Relaxed point defects in ScInO3 (Ibca)

Each is one defect in a periodic cell, named by the atoms that it adds and removes. Nearby atoms may have rearranged, and its site needn't be the most stable one. Unless it was free, the lattice is the bulk crystal's, which may come from another functional.

One O vacancy (In16O47Sc16), relaxed in r2SCAN:
79
Lattice="0 0 -9.9905 0 10.0202 -9.9905 10.0207 0 -19.981" pbc="T T T"
O 8.926 8.502 -36.172
In 10.017 7.51 -34.621
O 8.847 8.93 -33.36
Sc 9.668 5.016 -32.455
O 8.922 6.559 -31.183
O 6.59 8.831 -31.093
In 7.491 5.357 -29.988
In 10.008 7.564 -29.646
O 8.45 8.859 -28.815
O 8.944 1.556 -28.738
O 8.82 6.145 -28.404
Sc 7.49 7.546 -27.462
Sc 4.68 9.995 -27.468
Sc 9.679 0.036 -27.443
Sc 7.546 2.508 -27.434
O 8.87 3.974 -26.574
O 6.18 8.928 -26.555
O 8.516 1.24 -26.069
O 6.571 6.206 -26.1
In 4.968 7.479 -25.295
In 7.511 4.679 -24.954
In 7.536 9.706 -24.971
O 6.592 1.185 -23.833
O 8.442 6.206 -23.837
O 3.875 6.486 -23.787
O 6.093 8.475 -23.767
O 8.93 3.481 -23.744
O 6.194 3.912 -23.362
Sc 7.538 2.506 -22.474
Sc 4.636 5.008 -22.5
Sc 7.509 7.52 -22.483
Sc 5.374 10.004 -22.473
O 8.865 1.101 -21.558
O 6.173 6.108 -21.585
O 3.84 8.904 -21.591
O 6.116 1.537 -21.19
O 3.925 3.469 -21.164
O 8.455 3.821 -21.09
O 3.433 6.193 -21.12
In 5.003 7.509 -20.332
In 7.525 0.348 -19.975
In 2.512 9.647 -19.995
In 5.06 2.523 -19.637
O 1.554 6.227 -18.877
O 6.603 3.834 -18.824
O 6.091 6.557 -18.76
O 3.921 8.478 -18.764
O 6.201 1.105 -18.364
O 3.852 3.901 -18.371
O 1.176 8.954 -18.374
Sc 5.366 5.019 -17.464
Sc 2.501 7.503 -17.465
O 3.799 6.079 -16.591
O 1.022 6.556 -16.254
O 3.937 1.536 -16.205
O 6.12 3.47 -16.181
O 3.437 8.832 -16.117
In 2.334 5.076 -15.085
In 2.514 0.34 -14.973
In 5.031 2.492 -14.628
O 1.566 8.826 -13.869
O 3.466 3.765 -13.816
O 3.849 1.071 -13.381
O 1.156 6.085 -13.407
Sc 2.528 2.478 -12.45
Sc 2.508 7.469 -12.543
O 1.176 3.912 -11.538
O 1.094 8.479 -11.222
O 1.577 1.186 -11.083
In 0.015 2.517 -10.298
In 2.517 4.683 -9.969
O 3.467 1.176 -8.879
O 1.109 3.496 -8.667
Sc 2.58 2.417 -7.577
Sc 0.271 5.111 -7.553
O 1.218 1.172 -6.596
In 0.146 2.67 -5.324
O 1.114 1.537 -3.757
Sc 0.357 0.002 -2.496
